Relaxed structures from a DFT study of MeCHO adsorbed on bare Co(0001)

They can include metastable forms and reference structures, such as a clean host or a free molecule. Learned potentials proposed many of the starting structures, and made any amorphous part.

A slab (C2Co64H4O, net moment 115.3 μB), relaxed in r2SCAN+rVV10 with the first 32 atoms held:
71
Lattice="9.8533 0 0 -4.9267 8.5332 0 0 0 27" pbc="T T F"
Co 0 1.422 5
Co 2.463 1.422 5
Co 4.927 1.422 5
Co 7.39 1.422 5
Co -1.232 3.555 5
Co 1.232 3.555 5
Co 3.695 3.555 5
Co 6.158 3.555 5
Co -2.463 5.689 5
Co 0 5.689 5
Co 2.463 5.689 5
Co 4.927 5.689 5
Co -3.695 7.822 5
Co -1.232 7.822 5
Co 1.232 7.822 5
Co 3.695 7.822 5
Co 1.232 0.711 7.001
Co 3.695 0.711 7.001
Co 6.158 0.711 7.001
Co 8.622 0.711 7.001
Co 0 2.844 7.001
Co 2.463 2.844 7.001
Co 4.927 2.844 7.001
Co 7.39 2.844 7.001
Co -1.232 4.978 7.001
Co 1.232 4.978 7.001
Co 3.695 4.978 7.001
Co 6.158 4.978 7.001
Co -2.463 7.111 7.001
Co 0 7.111 7.001
Co 2.463 7.111 7.001
Co 4.927 7.111 7.001
Co 3.661 3.575 9.049
Co 2.428 5.707 9.048
Co -0.039 1.443 9.112
Co 2.413 1.433 9.076
Co 4.889 1.443 9.053
Co 7.364 1.438 9.069
Co -1.258 3.568 9.07
Co 1.188 3.568 9.066
Co 6.123 3.574 9.056
Co -2.501 5.709 9.051
Co -0.036 5.71 9.055
Co 4.891 5.708 9.05
Co -1.261 7.839 9.059
Co 1.194 7.841 9.055
Co -3.732 7.858 9.077
Co 3.661 7.851 9.067
Co 3.667 0.724 10.98
Co 6.123 0.724 10.976
Co 2.463 2.881 10.964
Co 4.895 2.853 10.983
Co 7.328 2.879 10.973
Co -1.261 4.999 10.977
Co 1.203 4.997 10.974
Co 3.657 4.997 10.98
Co 6.135 4.998 10.98
Co -2.485 7.126 10.975
Co -0.025 7.124 10.985
Co 2.427 7.122 10.972
Co 4.893 7.093 10.969
Co 1.254 0.696 11.116
Co 8.546 0.697 11.064
Co -0.026 2.912 11.069
O -0.088 1.471 12.477
C 0.979 0.863 13.081
H 4.894 7.528 13.445
H 1.679 1.582 13.511
C -4.248 8.204 13.931
H -3.333 7.65 14.146
H -4.689 8.529 14.882

A slab (C2Co64H4O, net moment 115.6 μB), relaxed in r2SCAN+rVV10 with the first 32 atoms held:
71
Lattice="9.8533 0 0 -4.9267 8.5332 0 0 0 27" pbc="T T F"
Co 0 1.422 5
Co 2.463 1.422 5
Co 4.927 1.422 5
Co 7.39 1.422 5
Co -1.232 3.555 5
Co 1.232 3.555 5
Co 3.695 3.555 5
Co 6.158 3.555 5
Co -2.463 5.689 5
Co 0 5.689 5
Co 2.463 5.689 5
Co 4.927 5.689 5
Co -3.695 7.822 5
Co -1.232 7.822 5
Co 1.232 7.822 5
Co 3.695 7.822 5
Co 1.232 0.711 7.001
Co 3.695 0.711 7.001
Co 6.158 0.711 7.001
Co 8.622 0.711 7.001
Co 0 2.844 7.001
Co 2.463 2.844 7.001
Co 4.927 2.844 7.001
Co 7.39 2.844 7.001
Co -1.232 4.978 7.001
Co 1.232 4.978 7.001
Co 3.695 4.978 7.001
Co 6.158 4.978 7.001
Co -2.463 7.111 7.001
Co 0 7.111 7.001
Co 2.463 7.111 7.001
Co 4.927 7.111 7.001
Co 7.353 1.446 9.045
Co -0.045 5.71 9.041
Co 4.894 5.711 9.048
Co 3.653 7.843 9.047
Co -0.021 1.437 9.073
Co 2.429 1.445 9.149
Co 4.878 1.442 9.065
Co -1.268 3.573 9.062
Co 1.199 3.573 9.056
Co 3.653 3.569 9.059
Co 6.124 3.576 9.059
Co -2.5 5.717 9.057
Co 2.426 5.712 9.057
Co 1.194 7.843 9.055
Co -3.734 7.863 9.078
Co -1.269 7.861 9.071
Co 6.129 0.731 10.972
Co 8.594 0.723 10.966
Co 7.359 2.848 10.984
Co -0.042 2.858 10.98
Co 2.416 2.938 11.048
Co 4.9 2.859 10.972
Co -1.26 4.993 10.976
Co 1.192 5.022 10.964
Co 3.668 5.009 10.973
Co 6.122 4.992 10.983
Co -2.507 7.102 10.966
Co -0.02 7.116 10.966
Co 2.437 7.136 10.983
Co 4.888 7.129 10.968
Co 3.714 0.681 11.107
Co 1.195 0.734 11.165
O 2.476 0.673 12.695
C 1.84 1.864 12.776
H 2.591 2.75 12.781
H 0.283 2.939 13.802
C 0.867 2.023 13.915
H 0.188 1.172 13.957
H 1.419 2.078 14.86

A slab (C2Co64H4O, net moment 115.3 μB), relaxed in r2SCAN+rVV10 with the first 32 atoms held:
71
Lattice="9.8533 0 0 -4.9267 8.5332 0 0 0 27" pbc="T T F"
Co 0 1.422 5
Co 2.463 1.422 5
Co 4.927 1.422 5
Co 7.39 1.422 5
Co -1.232 3.555 5
Co 1.232 3.555 5
Co 3.695 3.555 5
Co 6.158 3.555 5
Co -2.463 5.689 5
Co 0 5.689 5
Co 2.463 5.689 5
Co 4.927 5.689 5
Co -3.695 7.822 5
Co -1.232 7.822 5
Co 1.232 7.822 5
Co 3.695 7.822 5
Co 1.232 0.711 7.001
Co 3.695 0.711 7.001
Co 6.158 0.711 7.001
Co 8.622 0.711 7.001
Co 0 2.844 7.001
Co 2.463 2.844 7.001
Co 4.927 2.844 7.001
Co 7.39 2.844 7.001
Co -1.232 4.978 7.001
Co 1.232 4.978 7.001
Co 3.695 4.978 7.001
Co 6.158 4.978 7.001
Co -2.463 7.111 7.001
Co 0 7.111 7.001
Co 2.463 7.111 7.001
Co 4.927 7.111 7.001
Co -0.038 1.444 9.054
Co 2.423 1.446 9.069
Co 4.883 1.446 9.051
Co 7.352 1.451 9.051
Co -1.273 3.58 9.062
Co 1.193 3.579 9.054
Co 3.652 3.579 9.054
Co 6.118 3.579 9.062
Co -2.504 5.713 9.062
Co -0.044 5.708 9.051
Co 2.423 5.732 9.091
Co 4.89 5.71 9.055
Co -3.736 7.848 9.054
Co -1.273 7.848 9.052
Co 1.211 7.835 9.083
Co 3.638 7.836 9.091
Co 1.198 0.732 10.992
Co 3.661 0.731 10.993
Co 6.112 0.748 10.961
Co 8.595 0.748 10.974
Co -0.035 2.865 10.987
Co 2.428 2.865 10.992
Co 4.893 2.864 10.988
Co 7.356 2.865 10.99
Co -1.266 4.998 10.99
Co 1.188 4.985 10.975
Co 3.669 4.983 10.973
Co 6.127 4.996 10.988
Co -2.496 7.131 10.987
Co -0.053 7.133 10.962
Co 4.911 7.131 10.973
Co 2.427 7.135 11.156
O 2.494 7.135 13.191
H 0.843 8.187 13.665
C 1.737 7.638 14.013
C 1.971 7.546 15.47
H 2.875 6.985 15.693
H 6.962 0.024 15.884
H 1.102 7.079 15.944

A slab (C2Co64H4O, net moment 103.7 μB), relaxed in rev-vdW-DF2 with the first 32 atoms held:
71
Lattice="9.8918 0 0 -4.9459 8.5665 0 0 0 27.1053" pbc="T T F"
Co 0 1.428 5.019
Co 2.473 1.428 5.019
Co 4.946 1.428 5.019
Co 7.419 1.428 5.019
Co -1.237 3.569 5.019
Co 1.237 3.569 5.019
Co 3.709 3.569 5.019
Co 6.182 3.569 5.019
Co -2.473 5.711 5.019
Co 0 5.711 5.019
Co 2.473 5.711 5.019
Co 4.946 5.711 5.019
Co -3.709 7.853 5.019
Co -1.237 7.853 5.019
Co 1.237 7.853 5.019
Co 3.709 7.853 5.019
Co 1.237 0.714 7.028
Co 3.709 0.714 7.028
Co 6.182 0.714 7.028
Co 8.656 0.714 7.028
Co 0 2.855 7.028
Co 2.473 2.855 7.028
Co 4.946 2.855 7.028
Co 7.419 2.855 7.028
Co -1.237 4.997 7.028
Co 1.237 4.997 7.028
Co 3.709 4.997 7.028
Co 6.182 4.997 7.028
Co -2.473 7.139 7.028
Co 0 7.139 7.028
Co 2.473 7.139 7.028
Co 4.946 7.139 7.028
Co 0.012 1.421 9.088
Co 2.47 1.414 9.078
Co 4.958 1.423 9.065
Co 7.435 1.42 9.079
Co -1.221 3.56 9.077
Co 1.235 3.558 9.072
Co 3.721 3.567 9.056
Co 6.19 3.565 9.063
Co -2.463 5.703 9.063
Co 0.011 5.706 9.063
Co 2.483 5.705 9.059
Co 4.954 5.704 9.058
Co -1.223 7.846 9.063
Co 1.247 7.847 9.063
Co -3.699 7.862 9.077
Co 3.719 7.86 9.074
Co 3.726 0.707 11.003
Co 6.183 0.706 11.008
Co 4.951 2.849 11.01
Co 2.518 2.868 10.984
Co 7.388 2.874 10.998
Co -1.228 5.001 11.007
Co 1.247 4.999 11.003
Co 3.712 4.995 11.006
Co 6.192 4.996 11.007
Co -2.454 7.129 10.998
Co 0.011 7.133 11.011
Co 2.476 7.129 11.002
Co 4.957 7.097 10.988
Co 1.298 0.677 11.127
Co 8.617 0.679 11.07
Co 0.012 2.906 11.069
O -0.073 1.484 12.484
C 1.015 0.883 13.084
H 1.716 1.619 13.503
H 4.969 7.563 13.483
C -4.218 8.266 13.96
H -3.287 7.728 14.187
H 0.279 0.038 14.912

A slab (C2Co64H4O, net moment 105.7 μB), relaxed in vdW-DF2 with the first 32 atoms held:
71
Lattice="10.2031 0 0 -5.1016 8.8362 0 0 0 27.9585" pbc="T T F"
Co 0 1.472 5.178
Co 2.55 1.472 5.178
Co 5.102 1.472 5.178
Co 7.652 1.472 5.178
Co -1.276 3.681 5.178
Co 1.276 3.681 5.178
Co 3.826 3.681 5.178
Co 6.377 3.681 5.178
Co -2.55 5.891 5.178
Co 0 5.891 5.178
Co 2.55 5.891 5.178
Co 5.102 5.891 5.178
Co -3.826 8.1 5.178
Co -1.276 8.1 5.178
Co 1.276 8.1 5.178
Co 3.826 8.1 5.178
Co 1.276 0.736 7.249
Co 3.826 0.736 7.249
Co 6.377 0.736 7.249
Co 8.928 0.736 7.249
Co 0 2.945 7.249
Co 2.55 2.945 7.249
Co 5.102 2.945 7.249
Co 7.652 2.945 7.249
Co -1.276 5.155 7.249
Co 1.276 5.155 7.249
Co 3.826 5.155 7.249
Co 6.377 5.155 7.249
Co -2.55 7.363 7.249
Co 0 7.363 7.249
Co 2.55 7.363 7.249
Co 5.102 7.363 7.249
Co 5.116 1.468 9.349
Co 3.841 3.678 9.341
Co 6.386 3.676 9.349
Co -2.539 5.88 9.347
Co 0.012 5.885 9.35
Co 2.563 5.883 9.344
Co 5.112 5.88 9.341
Co -1.26 8.092 9.349
Co 0.019 1.461 9.401
Co 2.544 1.455 9.372
Co 7.675 1.463 9.372
Co -1.256 3.668 9.369
Co 1.274 3.667 9.362
Co -3.815 8.113 9.368
Co 1.287 8.093 9.35
Co 3.838 8.108 9.364
Co 3.845 0.726 11.346
Co 2.604 2.962 11.322
Co 7.61 2.97 11.341
Co 1.287 5.157 11.345
Co 3.828 5.153 11.349
Co 6.389 5.156 11.35
Co 5.113 7.312 11.322
Co -2.529 7.353 11.341
Co 2.553 7.351 11.344
Co 6.375 0.727 11.352
Co 8.869 0.689 11.429
Co 5.106 2.935 11.352
Co 0.009 3.022 11.427
Co -1.269 5.162 11.351
Co 0.012 7.356 11.356
Co 1.366 0.679 11.527
O -0.106 1.556 12.888
C 0.983 0.981 13.522
H 1.678 1.724 13.912
H 5.132 7.925 14.013
C -4.4 8.663 14.458
H -3.467 8.167 14.732
H 0.229 0.207 15.374

The free adsorbate (C2H4O), relaxed in rev-vdW-DF2:
7
C2H4O
C -0.638 -0.077 0.09
C 0.843 0.077 -0.093
O 1.683 -0.565 0.497
H -0.868 -0.843 0.838
H -1.1 -0.337 -0.877
H -1.072 0.891 0.387
H 1.15 0.855 -0.842

The free adsorbate (C2H4O), relaxed in vdW-DF2:
7
C2H4O
C -0.644 -0.076 0.088
C 0.849 0.079 -0.096
O 1.692 -0.565 0.497
H -0.871 -0.837 0.832
H -1.103 -0.337 -0.87
H -1.075 0.885 0.388
H 1.152 0.85 -0.838
